Relaxed structures from a DFT study of the ligand transfer O* + SO2Cl2 → O-SO2Cl* + Cl*, which hands Cl to a top Ti atom (originally bonded to 5 O) on bare rutile TiO2(110)

They can include metastable forms and reference structures, such as a clean host or a free molecule. Learned potentials proposed many of the starting structures, and made any amorphous part.

A slab (Cl2H12O80STi36), relaxed in r2SCAN+rVV10 with the first 54 atoms held:
131
Lattice="10.9719 0 0 3.3121 10.4601 0 0 0 27.5" pbc="T T F"
H 0.693 0.504 6
H 3.074 2.247 6
H 5.455 3.991 6
H 7.835 5.734 6
H 10.216 7.477 6
H 12.597 9.221 6
H 6.201 1.511 6.433
O 2.484 1.582 6.391
O 4.865 3.325 6.391
H 8.581 3.255 6.433
H 10.962 4.998 6.433
O 7.245 5.068 6.391
H 2.371 6.741 6.433
O 9.626 6.812 6.391
H 4.751 8.485 6.433
O 12.007 8.555 6.391
H 7.132 10.228 6.433
O 3.415 10.299 6.391
O 6.676 0.872 7.001
O 9.057 2.615 7.001
O 11.438 4.358 7.001
O 2.846 6.102 7.001
O 5.227 7.845 7.001
O 7.608 9.588 7.001
Ti 0 0 8.27
Ti 5.486 0 8.27
O 9.032 0.152 8.27
O 4.321 1.591 8.27
Ti 2.381 1.743 8.27
Ti 7.867 1.743 8.27
O 11.413 1.895 8.27
O 6.701 3.335 8.27
Ti 4.761 3.487 8.27
Ti 10.247 3.487 8.27
O 2.821 3.639 8.27
O 9.082 5.078 8.27
Ti 1.656 5.23 8.27
Ti 7.142 5.23 8.27
O 5.202 5.382 8.27
O 11.463 6.821 8.27
Ti 4.037 6.973 8.27
Ti 9.523 6.973 8.27
O 7.583 7.125 8.27
O 2.871 8.565 8.27
Ti 6.417 8.717 8.27
Ti 11.903 8.717 8.27
O 9.963 8.869 8.27
O 5.252 10.308 8.27
O 6.676 0.872 9.538
O 9.057 2.615 9.538
O 11.438 4.358 9.538
O 2.846 6.102 9.538
O 5.227 7.845 9.538
O 7.608 9.588 9.538
O 2.39 1.732 10.311
O 4.776 3.476 10.302
O 7.161 5.222 10.302
O 9.54 6.964 10.302
O 11.925 8.711 10.302
O 3.335 10.458 10.311
Ti 1.16 0.93 11.499
Ti 3.53 2.665 11.469
Ti 5.917 4.412 11.455
O 4.807 5.927 11.544
Ti 8.303 6.16 11.463
O 7.19 7.671 11.545
Ti 10.69 7.907 11.455
O 9.573 9.417 11.544
Ti 13.076 9.655 11.469
O 8.637 0.701 11.551
O 4.738 1.031 11.564
O 11.018 2.444 11.564
O 7.115 2.775 11.557
O 2.427 4.188 11.551
O 9.498 4.521 11.558
O 11.881 6.265 11.557
O 3.289 8.005 11.564
O 5.67 9.748 11.575
Ti 6.653 0.914 11.685
Ti 9.03 2.66 11.681
Ti 11.413 4.406 11.681
Ti 2.823 6.144 11.685
Ti 5.203 7.886 11.681
Ti 7.586 9.632 11.68
O 2.406 1.75 12.849
O 4.78 3.488 12.836
O 7.153 5.226 12.841
O 9.535 6.97 12.841
O 11.909 8.708 12.836
O 3.311 10.448 12.85
O 6.687 0.868 13.531
O 9.046 2.625 13.525
O 11.441 4.379 13.525
O 2.857 6.098 13.531
O 5.245 7.817 13.524
O 7.639 9.57 13.524
Ti 4.775 3.48 14.628
Ti 7.153 5.222 14.632
Ti 9.538 6.968 14.632
Ti 11.917 8.71 14.627
Ti 2.395 1.739 14.668
Ti 3.324 10.452 14.669
O 9.056 0.097 14.94
O 4.321 1.633 14.94
O 11.445 1.863 14.861
O 2.877 3.607 14.94
O 2.842 8.584 14.938
O 5.246 10.329 14.861
Ti 7.879 1.735 15.012
O 6.691 3.373 14.973
Ti 10.254 3.486 14.991
O 9.064 5.113 14.974
Ti 1.669 5.223 15.013
O 5.251 5.34 14.973
O 11.439 6.851 14.973
Ti 4.048 6.966 15.012
O 7.626 7.077 14.973
Ti 6.436 8.701 14.989
O 9.999 8.817 14.973
Ti 8.811 10.453 15.012
O 6.688 0.865 16.082
O 9.095 2.588 16.077
O 11.461 4.321 16.078
O 2.859 6.096 16.082
O 5.228 7.87 16.076
O 7.594 9.601 16.076
O 0.193 0.123 17.059
O 2.207 1.603 17.072
S 1.201 0.857 17.763
Cl 11.247 2.103 19.01
Cl 5.435 10.05 18.991

A slab (Cl2H12O80STi36), relaxed in r2SCAN+rVV10 with the first 54 atoms held:
131
Lattice="10.9719 0 0 3.3121 10.4601 0 0 0 27.5" pbc="T T F"
H 0.693 0.504 6
H 3.074 2.247 6
H 5.455 3.991 6
H 7.835 5.734 6
H 10.216 7.477 6
H 12.597 9.221 6
H 6.201 1.511 6.433
O 2.484 1.582 6.391
O 4.865 3.325 6.391
H 8.581 3.255 6.433
H 10.962 4.998 6.433
O 7.245 5.068 6.391
H 2.371 6.741 6.433
O 9.626 6.812 6.391
H 4.751 8.485 6.433
O 12.007 8.555 6.391
H 7.132 10.228 6.433
O 3.415 10.299 6.391
O 6.676 0.872 7.001
O 9.057 2.615 7.001
O 11.438 4.358 7.001
O 2.846 6.102 7.001
O 5.227 7.845 7.001
O 7.608 9.588 7.001
Ti 0 0 8.27
Ti 5.486 0 8.27
O 9.032 0.152 8.27
O 4.321 1.591 8.27
Ti 2.381 1.743 8.27
Ti 7.867 1.743 8.27
O 11.413 1.895 8.27
O 6.701 3.335 8.27
Ti 4.761 3.487 8.27
Ti 10.247 3.487 8.27
O 2.821 3.639 8.27
O 9.082 5.078 8.27
Ti 1.656 5.23 8.27
Ti 7.142 5.23 8.27
O 5.202 5.382 8.27
O 11.463 6.821 8.27
Ti 4.037 6.973 8.27
Ti 9.523 6.973 8.27
O 7.583 7.125 8.27
O 2.871 8.565 8.27
Ti 6.417 8.717 8.27
Ti 11.903 8.717 8.27
O 9.963 8.869 8.27
O 5.252 10.308 8.27
O 6.676 0.872 9.538
O 9.057 2.615 9.538
O 11.438 4.358 9.538
O 2.846 6.102 9.538
O 5.227 7.845 9.538
O 7.608 9.588 9.538
O 2.392 1.724 10.307
O 4.782 3.475 10.3
O 7.163 5.218 10.303
O 9.542 6.961 10.301
O 11.932 8.71 10.305
O 3.335 10.449 10.315
Ti 1.25 0.79 11.495
Ti 3.63 2.533 11.454
O 2.431 4.18 11.546
Ti 6.017 4.281 11.46
O 4.813 5.923 11.547
Ti 8.402 6.028 11.464
O 7.195 7.667 11.548
Ti 10.789 7.776 11.451
O 9.575 9.412 11.547
Ti 13.173 9.522 11.487
O 8.642 0.696 11.558
O 4.742 1.026 11.557
O 11.022 2.438 11.562
O 7.119 2.77 11.557
O 9.503 4.516 11.557
O 11.885 6.258 11.554
O 3.293 7.998 11.565
O 5.675 9.743 11.568
Ti 6.729 0.81 11.686
Ti 9.109 2.553 11.683
Ti 11.492 4.298 11.68
Ti 2.901 6.038 11.681
Ti 5.282 7.781 11.68
Ti 7.664 9.525 11.681
O 2.409 1.744 12.839
O 4.776 3.481 12.835
O 7.156 5.223 12.84
O 9.538 6.968 12.838
O 11.908 8.704 12.835
O 3.328 10.443 12.867
O 6.692 0.853 13.529
O 9.062 2.609 13.525
O 11.46 4.354 13.523
O 2.871 6.072 13.526
O 5.257 7.814 13.523
O 7.641 9.561 13.527
Ti 2.396 1.732 14.639
Ti 4.78 3.474 14.626
Ti 7.158 5.219 14.633
Ti 9.542 6.964 14.63
Ti 11.92 8.706 14.627
Ti 3.327 10.45 14.701
O 9.06 0.092 14.931
O 11.459 1.86 14.887
O 2.846 8.573 14.925
O 5.259 10.34 14.919
O 4.32 1.624 14.952
Ti 7.883 1.731 15.011
O 6.693 3.364 14.964
Ti 10.259 3.481 14.997
O 2.88 3.591 14.974
O 9.069 5.105 14.96
Ti 1.671 5.22 15.009
O 5.254 5.329 14.97
O 11.446 6.844 14.96
Ti 4.051 6.957 15.004
O 7.631 7.069 14.975
Ti 6.441 8.699 14.996
O 10.005 8.81 14.972
Ti 8.815 10.448 15.015
O 6.694 0.859 16.081
O 9.094 2.585 16.074
O 11.458 4.335 16.073
O 2.863 6.093 16.078
O 5.235 7.847 16.068
O 7.61 9.585 16.08
O 0.035 0.039 17.032
Cl 2.092 1.889 17.631
S 0.738 0.478 18.2
Cl 5.251 9.465 18.784
O 11.004 0.988 19.314

A slab (Cl2H12O80STi36), relaxed in r2SCAN+rVV10 with the first 54 atoms held:
131
Lattice="10.9719 0 0 3.3121 10.4601 0 0 0 27.5" pbc="T T F"
H 0.693 0.504 6
H 3.074 2.247 6
H 5.455 3.991 6
H 7.835 5.734 6
H 10.216 7.477 6
H 12.597 9.221 6
H 6.201 1.511 6.433
O 2.484 1.582 6.391
O 4.865 3.325 6.391
H 8.581 3.255 6.433
H 10.962 4.998 6.433
O 7.245 5.068 6.391
H 2.371 6.741 6.433
O 9.626 6.812 6.391
H 4.751 8.485 6.433
O 12.007 8.555 6.391
H 7.132 10.228 6.433
O 3.415 10.299 6.391
O 6.676 0.872 7.001
O 9.057 2.615 7.001
O 11.438 4.358 7.001
O 2.846 6.102 7.001
O 5.227 7.845 7.001
O 7.608 9.588 7.001
Ti 0 0 8.27
Ti 5.486 0 8.27
O 9.032 0.152 8.27
O 4.321 1.591 8.27
Ti 2.381 1.743 8.27
Ti 7.867 1.743 8.27
O 11.413 1.895 8.27
O 6.701 3.335 8.27
Ti 4.761 3.487 8.27
Ti 10.247 3.487 8.27
O 2.821 3.639 8.27
O 9.082 5.078 8.27
Ti 1.656 5.23 8.27
Ti 7.142 5.23 8.27
O 5.202 5.382 8.27
O 11.463 6.821 8.27
Ti 4.037 6.973 8.27
Ti 9.523 6.973 8.27
O 7.583 7.125 8.27
O 2.871 8.565 8.27
Ti 6.417 8.717 8.27
Ti 11.903 8.717 8.27
O 9.963 8.869 8.27
O 5.252 10.308 8.27
O 6.676 0.872 9.538
O 9.057 2.615 9.538
O 11.438 4.358 9.538
O 2.846 6.102 9.538
O 5.227 7.845 9.538
O 7.608 9.588 9.538
O 2.391 1.724 10.306
O 4.783 3.476 10.3
O 7.163 5.218 10.304
O 9.541 6.961 10.3
O 11.934 8.712 10.305
O 3.332 10.449 10.316
Ti 3.63 2.536 11.448
Ti 10.788 7.778 11.446
Ti 1.245 0.79 11.494
O 2.431 4.18 11.548
Ti 6.017 4.283 11.463
O 4.813 5.923 11.548
Ti 8.401 6.029 11.464
O 7.195 7.667 11.549
O 9.574 9.411 11.548
Ti 13.173 9.524 11.495
O 8.642 0.696 11.562
O 4.741 1.026 11.553
O 11.023 2.439 11.562
O 7.12 2.771 11.557
O 9.503 4.516 11.557
O 11.885 6.258 11.552
O 3.293 7.999 11.565
O 5.674 9.742 11.565
Ti 6.726 0.812 11.683
Ti 9.109 2.555 11.686
Ti 11.491 4.3 11.684
Ti 2.899 6.04 11.68
Ti 5.281 7.783 11.678
Ti 7.661 9.527 11.68
O 2.41 1.74 12.833
O 4.775 3.478 12.837
O 7.157 5.223 12.841
O 9.54 6.967 12.838
O 11.91 8.698 12.832
O 3.333 10.445 12.876
O 6.683 0.858 13.526
O 9.068 2.612 13.526
O 11.459 4.356 13.526
O 2.871 6.078 13.525
O 5.255 7.818 13.522
O 7.634 9.566 13.526
Ti 2.396 1.734 14.623
Ti 4.777 3.474 14.629
Ti 7.16 5.217 14.634
Ti 9.542 6.964 14.629
Ti 11.918 8.707 14.623
Ti 3.326 10.453 14.719
O 9.049 0.095 14.907
O 11.473 1.87 14.907
O 2.845 8.579 14.936
O 5.257 10.346 14.937
O 4.314 1.624 14.961
Ti 7.88 1.733 15.008
O 6.69 3.365 14.962
Ti 10.261 3.478 15.009
O 2.874 3.59 14.966
O 9.068 5.106 14.963
Ti 1.669 5.215 15.012
O 5.252 5.33 14.969
O 11.445 6.846 14.963
Ti 4.054 6.953 14.996
O 7.628 7.07 14.969
Ti 6.44 8.701 14.997
O 10.005 8.812 14.965
Ti 8.815 10.451 15.011
O 6.695 0.857 16.078
O 9.084 2.588 16.072
O 11.456 4.344 16.08
O 2.866 6.092 16.077
O 5.229 7.852 16.068
O 7.619 9.576 16.078
O 10.893 0.124 16.998
S 3.521 10.119 18.325
Cl 2.961 8.201 18.41
Cl 5.51 10.004 18.488
O 10.656 0.356 19.439

A slab (Cl2H12O80STi36), relaxed in r2SCAN+rVV10 with the first 54 atoms held:
131
Lattice="10.9719 0 0 3.3121 10.4601 0 0 0 27.5" pbc="T T F"
H 0.693 0.504 6
H 3.074 2.247 6
H 5.455 3.991 6
H 7.835 5.734 6
H 10.216 7.477 6
H 12.597 9.221 6
H 6.201 1.511 6.433
O 2.484 1.582 6.391
O 4.865 3.325 6.391
H 8.581 3.255 6.433
H 10.962 4.998 6.433
O 7.245 5.068 6.391
H 2.371 6.741 6.433
O 9.626 6.812 6.391
H 4.751 8.485 6.433
O 12.007 8.555 6.391
H 7.132 10.228 6.433
O 3.415 10.299 6.391
O 6.676 0.872 7.001
O 9.057 2.615 7.001
O 11.438 4.358 7.001
O 2.846 6.102 7.001
O 5.227 7.845 7.001
O 7.608 9.588 7.001
Ti 0 0 8.27
Ti 5.486 0 8.27
O 9.032 0.152 8.27
O 4.321 1.591 8.27
Ti 2.381 1.743 8.27
Ti 7.867 1.743 8.27
O 11.413 1.895 8.27
O 6.701 3.335 8.27
Ti 4.761 3.487 8.27
Ti 10.247 3.487 8.27
O 2.821 3.639 8.27
O 9.082 5.078 8.27
Ti 1.656 5.23 8.27
Ti 7.142 5.23 8.27
O 5.202 5.382 8.27
O 11.463 6.821 8.27
Ti 4.037 6.973 8.27
Ti 9.523 6.973 8.27
O 7.583 7.125 8.27
O 2.871 8.565 8.27
Ti 6.417 8.717 8.27
Ti 11.903 8.717 8.27
O 9.963 8.869 8.27
O 5.252 10.308 8.27
O 6.676 0.872 9.538
O 9.057 2.615 9.538
O 11.438 4.358 9.538
O 2.846 6.102 9.538
O 5.227 7.845 9.538
O 7.608 9.588 9.538
O 2.406 1.726 10.31
O 4.773 3.458 10.29
O 7.184 5.217 10.293
O 9.548 6.955 10.316
O 11.919 8.685 10.293
O 3.352 10.454 10.289
Ti 5.942 4.338 11.388
Ti 13.14 9.593 11.387
O 8.646 0.705 11.508
O 11.011 2.444 11.538
Ti 9.068 2.587 11.53
O 2.43 4.197 11.538
O 4.804 5.924 11.51
Ti 2.861 6.089 11.536
Ti 8.366 6.104 11.519
O 7.194 7.665 11.547
Ti 10.706 7.839 11.517
O 9.578 9.411 11.546
Ti 1.277 0.901 11.581
O 4.76 1.018 11.578
Ti 3.535 2.552 11.58
O 7.135 2.765 11.557
O 9.505 4.503 11.578
O 11.895 6.252 11.577
O 3.295 7.989 11.555
O 5.677 9.723 11.577
Ti 6.687 0.865 11.692
Ti 11.454 4.342 11.698
Ti 5.244 7.831 11.689
Ti 7.621 9.571 11.683
O 2.396 1.737 12.839
O 4.785 3.497 12.827
O 7.119 5.233 12.818
O 11.922 8.754 12.816
O 3.311 10.45 12.826
O 9.539 6.968 12.871
O 6.72 0.832 13.541
O 9.074 2.538 13.498
O 2.922 6.069 13.499
O 5.261 7.799 13.539
O 7.645 9.548 13.535
O 11.481 4.311 13.558
Ti 4.773 3.46 14.614
Ti 7.153 5.205 14.601
Ti 11.937 8.714 14.598
Ti 3.351 10.448 14.614
Ti 10.125 3.34 14.756
O 9.065 5.017 14.78
Ti 1.836 5.318 14.767
O 11.542 6.832 14.77
Ti 9.576 6.922 14.776
O 4.337 1.619 14.921
O 11.447 1.87 14.938
O 6.683 3.336 14.923
O 2.846 3.61 14.942
O 2.887 8.591 14.925
O 5.236 10.31 14.922
O 9.092 0.096 14.969
Ti 7.842 1.679 15.029
O 5.252 5.319 14.97
Ti 4.123 6.988 15.023
O 7.654 7.042 14.973
Ti 6.465 8.703 15.008
O 10.035 8.786 14.975
Ti 8.811 10.424 15.009
Ti 2.404 1.729 15.177
O 9.08 2.609 16.015
O 2.861 6.09 16.019
O 6.678 0.83 16.101
O 5.278 7.839 16.099
O 7.631 9.57 16.083
O 11.31 4.556 16.285
O 9.912 6.489 16.837
Cl 2.396 1.738 17.386
S 10.577 5.293 17.381
O 9.771 4.454 18.185
Cl 12.052 6.031 18.528

A slab (Cl2H12O80STi36), relaxed in r2SCAN+rVV10 with the first 54 atoms held:
131
Lattice="10.9719 0 0 3.3121 10.4601 0 0 0 27.5" pbc="T T F"
H 0.693 0.504 6
H 3.074 2.247 6
H 5.455 3.991 6
H 7.835 5.734 6
H 10.216 7.477 6
H 12.597 9.221 6
H 6.201 1.511 6.433
O 2.484 1.582 6.391
O 4.865 3.325 6.391
H 8.581 3.255 6.433
H 10.962 4.998 6.433
O 7.245 5.068 6.391
H 2.371 6.741 6.433
O 9.626 6.812 6.391
H 4.751 8.485 6.433
O 12.007 8.555 6.391
H 7.132 10.228 6.433
O 3.415 10.299 6.391
O 6.676 0.872 7.001
O 9.057 2.615 7.001
O 11.438 4.358 7.001
O 2.846 6.102 7.001
O 5.227 7.845 7.001
O 7.608 9.588 7.001
Ti 0 0 8.27
Ti 5.486 0 8.27
O 9.032 0.152 8.27
O 4.321 1.591 8.27
Ti 2.381 1.743 8.27
Ti 7.867 1.743 8.27
O 11.413 1.895 8.27
O 6.701 3.335 8.27
Ti 4.761 3.487 8.27
Ti 10.247 3.487 8.27
O 2.821 3.639 8.27
O 9.082 5.078 8.27
Ti 1.656 5.23 8.27
Ti 7.142 5.23 8.27
O 5.202 5.382 8.27
O 11.463 6.821 8.27
Ti 4.037 6.973 8.27
Ti 9.523 6.973 8.27
O 7.583 7.125 8.27
O 2.871 8.565 8.27
Ti 6.417 8.717 8.27
Ti 11.903 8.717 8.27
O 9.963 8.869 8.27
O 5.252 10.308 8.27
O 6.676 0.872 9.538
O 9.057 2.615 9.538
O 11.438 4.358 9.538
O 2.846 6.102 9.538
O 5.227 7.845 9.538
O 7.608 9.588 9.538
O 2.398 1.706 10.318
O 4.775 3.459 10.288
O 7.172 5.216 10.29
O 9.546 6.958 10.296
O 11.944 8.703 10.292
O 3.355 10.453 10.313
Ti 5.986 4.261 11.413
Ti 10.808 7.79 11.445
O 8.643 0.697 11.541
Ti 3.561 2.5 11.535
O 2.432 4.193 11.522
O 4.81 5.926 11.52
Ti 2.915 6.039 11.532
Ti 8.397 6.029 11.466
O 11.891 6.252 11.549
O 7.194 7.67 11.527
O 9.567 9.407 11.515
Ti 7.672 9.527 11.538
Ti 13.212 9.581 11.462
Ti 1.281 0.848 11.65
O 4.755 1.005 11.568
O 11.015 2.441 11.557
O 7.125 2.756 11.557
O 9.507 4.51 11.56
O 3.302 7.984 11.566
O 5.688 9.723 11.587
Ti 6.723 0.82 11.691
Ti 9.107 2.555 11.678
Ti 11.486 4.307 11.684
Ti 5.272 7.814 11.695
O 2.408 1.758 12.848
O 4.801 3.496 12.811
O 7.155 5.231 12.827
O 9.531 6.973 12.837
O 11.88 8.725 12.818
O 3.319 10.432 12.873
O 6.727 0.82 13.538
O 9.074 2.588 13.535
O 11.451 4.335 13.525
O 2.867 6.041 13.482
O 7.684 9.528 13.507
O 5.282 7.778 13.557
Ti 4.797 3.451 14.597
Ti 7.156 5.223 14.617
Ti 9.543 6.96 14.631
Ti 11.929 8.712 14.603
Ti 3.92 6.816 14.765
O 2.846 8.489 14.782
Ti 6.588 8.808 14.783
O 5.315 10.308 14.775
Ti 3.397 10.404 14.772
O 4.375 1.627 14.866
O 11.437 1.801 14.927
O 6.709 3.366 14.937
O 2.897 3.618 14.856
O 11.439 6.824 14.929
Ti 5.572 0.01 15.019
O 9.095 0.066 14.98
Ti 7.92 1.722 15.017
Ti 10.249 3.449 15.002
O 9.071 5.106 14.953
Ti 12.587 5.177 14.996
O 5.259 5.36 14.96
O 7.599 7.082 14.987
O 10.009 8.804 14.981
Ti 2.419 1.771 15.066
O 2.867 6.063 15.999
O 7.61 9.596 16.026
O 6.714 0.872 16.099
O 9.083 2.595 16.09
O 11.454 4.302 16.078
O 5.066 7.993 16.283
O 3.708 9.942 16.858
Cl 2.494 1.851 17.274
S 4.291 8.7 17.38
O 3.402 7.852 18.084
Cl 5.737 9.245 18.655

A slab (Cl2H12O80STi36), relaxed in r2SCAN+rVV10 with the first 54 atoms held:
131
Lattice="10.9719 0 0 3.3121 10.4601 0 0 0 27.5" pbc="T T F"
H 0.693 0.504 6
H 3.074 2.247 6
H 5.455 3.991 6
H 7.835 5.734 6
H 10.216 7.477 6
H 12.597 9.221 6
H 6.201 1.511 6.433
O 2.484 1.582 6.391
O 4.865 3.325 6.391
H 8.581 3.255 6.433
H 10.962 4.998 6.433
O 7.245 5.068 6.391
H 2.371 6.741 6.433
O 9.626 6.812 6.391
H 4.751 8.485 6.433
O 12.007 8.555 6.391
H 7.132 10.228 6.433
O 3.415 10.299 6.391
O 6.676 0.872 7.001
O 9.057 2.615 7.001
O 11.438 4.358 7.001
O 2.846 6.102 7.001
O 5.227 7.845 7.001
O 7.608 9.588 7.001
Ti 0 0 8.27
Ti 5.486 0 8.27
O 9.032 0.152 8.27
O 4.321 1.591 8.27
Ti 2.381 1.743 8.27
Ti 7.867 1.743 8.27
O 11.413 1.895 8.27
O 6.701 3.335 8.27
Ti 4.761 3.487 8.27
Ti 10.247 3.487 8.27
O 2.821 3.639 8.27
O 9.082 5.078 8.27
Ti 1.656 5.23 8.27
Ti 7.142 5.23 8.27
O 5.202 5.382 8.27
O 11.463 6.821 8.27
Ti 4.037 6.973 8.27
Ti 9.523 6.973 8.27
O 7.583 7.125 8.27
O 2.871 8.565 8.27
Ti 6.417 8.717 8.27
Ti 11.903 8.717 8.27
O 9.963 8.869 8.27
O 5.252 10.308 8.27
O 6.676 0.872 9.538
O 9.057 2.615 9.538
O 11.438 4.358 9.538
O 2.846 6.102 9.538
O 5.227 7.845 9.538
O 7.608 9.588 9.538
O 0.03 0.007 10.29
O 2.395 1.74 10.31
O 4.761 3.471 10.29
O 7.167 5.241 10.293
O 9.536 6.972 10.317
O 11.902 8.708 10.294
Ti 5.955 4.319 11.386
Ti 13.143 9.588 11.389
O 8.629 0.703 11.544
Ti 6.691 0.862 11.53
O 7.118 2.765 11.521
O 4.809 5.941 11.543
Ti 8.377 6.089 11.518
Ti 5.238 7.826 11.536
Ti 10.725 7.813 11.519
O 3.3 8.004 11.523
O 5.673 9.733 11.55
Ti 1.269 0.909 11.58
O 4.754 1.025 11.551
O 11.003 2.451 11.566
Ti 3.522 2.566 11.581
O 2.426 4.205 11.566
O 9.498 4.518 11.558
O 11.882 6.264 11.558
O 7.18 7.678 11.566
O 9.57 9.428 11.566
Ti 9.074 2.596 11.693
Ti 11.451 4.346 11.683
Ti 2.861 6.089 11.69
Ti 7.615 9.581 11.699
O 2.395 1.737 12.84
O 4.791 3.488 12.827
O 7.152 5.183 12.816
O 11.955 8.705 12.819
O 3.317 10.44 12.827
O 9.537 6.968 12.872
O 6.697 0.922 13.498
O 9.051 2.627 13.541
O 11.436 4.372 13.535
O 2.849 6.121 13.54
O 5.188 7.851 13.501
O 7.6 9.61 13.559
Ti 0.022 0.008 14.615
Ti 4.756 3.482 14.614
Ti 7.143 5.213 14.598
Ti 11.926 8.723 14.602
Ti 5.642 0.127 14.756
Ti 9.503 7.007 14.777
O 7.538 7.094 14.774
Ti 6.272 8.608 14.767
O 10.015 8.91 14.787
O 9.085 0.129 14.931
O 4.321 1.596 14.933
O 11.431 1.847 14.927
O 2.872 3.616 14.927
O 5.222 5.334 14.932
O 5.261 10.316 14.937
Ti 7.926 1.787 15.03
O 6.677 3.369 14.962
Ti 10.269 3.502 15.01
O 9.045 5.139 14.97
Ti 12.614 5.225 15.009
Ti 3.986 6.939 15.024
O 11.426 6.883 14.969
O 2.857 8.606 14.964
Ti 2.393 1.738 15.176
O 6.686 0.86 16.016
O 5.246 7.838 16.02
O 9.087 2.638 16.102
O 11.448 4.357 16.084
O 2.829 6.089 16.099
O 7.768 9.37 16.286
O 9.163 7.434 16.838
Cl 2.407 1.721 17.385
S 8.502 8.632 17.382
O 9.311 9.472 18.183
Cl 7.027 7.899 18.532

A slab (Cl2H12O80STi36), relaxed in r2SCAN+rVV10 with the first 54 atoms held:
131
Lattice="10.9719 0 0 3.3121 10.4601 0 0 0 27.5" pbc="T T F"
H 0.693 0.504 6
H 3.074 2.247 6
H 5.455 3.991 6
H 7.835 5.734 6
H 10.216 7.477 6
H 12.597 9.221 6
H 6.201 1.511 6.433
O 2.484 1.582 6.391
O 4.865 3.325 6.391
H 8.581 3.255 6.433
H 10.962 4.998 6.433
O 7.245 5.068 6.391
H 2.371 6.741 6.433
O 9.626 6.812 6.391
H 4.751 8.485 6.433
O 12.007 8.555 6.391
H 7.132 10.228 6.433
O 3.415 10.299 6.391
O 6.676 0.872 7.001
O 9.057 2.615 7.001
O 11.438 4.358 7.001
O 2.846 6.102 7.001
O 5.227 7.845 7.001
O 7.608 9.588 7.001
Ti 0 0 8.27
Ti 5.486 0 8.27
O 9.032 0.152 8.27
O 4.321 1.591 8.27
Ti 2.381 1.743 8.27
Ti 7.867 1.743 8.27
O 11.413 1.895 8.27
O 6.701 3.335 8.27
Ti 4.761 3.487 8.27
Ti 10.247 3.487 8.27
O 2.821 3.639 8.27
O 9.082 5.078 8.27
Ti 1.656 5.23 8.27
Ti 7.142 5.23 8.27
O 5.202 5.382 8.27
O 11.463 6.821 8.27
Ti 4.037 6.973 8.27
Ti 9.523 6.973 8.27
O 7.583 7.125 8.27
O 2.871 8.565 8.27
Ti 6.417 8.717 8.27
Ti 11.903 8.717 8.27
O 9.963 8.869 8.27
O 5.252 10.308 8.27
O 6.676 0.872 9.538
O 9.057 2.615 9.538
O 11.438 4.358 9.538
O 2.846 6.102 9.538
O 5.227 7.845 9.538
O 7.608 9.588 9.538
O 0.03 0.006 10.29
O 2.397 1.739 10.31
O 4.761 3.471 10.289
O 7.167 5.24 10.292
O 9.536 6.972 10.317
O 11.902 8.707 10.294
Ti 5.965 4.306 11.387
Ti 13.152 9.575 11.389
O 8.63 0.703 11.544
Ti 6.699 0.849 11.53
O 7.119 2.764 11.521
O 4.809 5.941 11.543
Ti 8.384 6.079 11.517
Ti 5.248 7.815 11.535
Ti 10.733 7.801 11.518
O 3.3 8.003 11.523
O 5.673 9.733 11.55
Ti 1.276 0.899 11.579
O 4.754 1.025 11.551
O 11.004 2.45 11.565
Ti 3.529 2.558 11.581
O 2.426 4.204 11.565
O 9.498 4.517 11.558
O 11.883 6.264 11.557
O 7.18 7.678 11.566
O 9.569 9.428 11.565
Ti 9.079 2.588 11.692
Ti 11.457 4.338 11.682
Ti 2.869 6.082 11.69
Ti 7.618 9.579 11.699
O 2.396 1.736 12.839
O 4.791 3.488 12.827
O 7.152 5.184 12.815
O 11.955 8.705 12.819
O 3.317 10.441 12.827
O 9.537 6.967 12.871
O 6.698 0.921 13.498
O 9.052 2.626 13.54
O 11.437 4.371 13.535
O 2.85 6.119 13.539
O 5.188 7.849 13.501
O 7.601 9.609 13.559
Ti 0.022 0.007 14.614
Ti 4.756 3.482 14.614
Ti 7.143 5.212 14.598
Ti 11.925 8.723 14.602
Ti 5.642 0.127 14.756
Ti 9.504 7.006 14.776
O 7.538 7.093 14.774
Ti 6.272 8.607 14.767
O 10.015 8.909 14.785
O 9.086 0.129 14.931
O 4.322 1.596 14.933
O 11.432 1.847 14.927
O 2.873 3.615 14.927
O 5.222 5.334 14.933
O 5.262 10.315 14.937
Ti 7.927 1.786 15.029
O 6.677 3.368 14.962
Ti 10.269 3.501 15.009
O 9.045 5.139 14.969
Ti 12.615 5.223 15.008
Ti 3.986 6.939 15.024
O 11.427 6.883 14.968
O 2.857 8.606 14.963
Ti 2.393 1.736 15.176
O 6.686 0.859 16.016
O 5.246 7.838 16.02
O 9.087 2.638 16.101
O 11.448 4.357 16.083
O 2.829 6.088 16.099
O 7.769 9.37 16.286
O 9.166 7.434 16.838
Cl 2.408 1.719 17.385
S 8.503 8.632 17.381
O 9.311 9.471 18.184
Cl 7.029 7.897 18.531
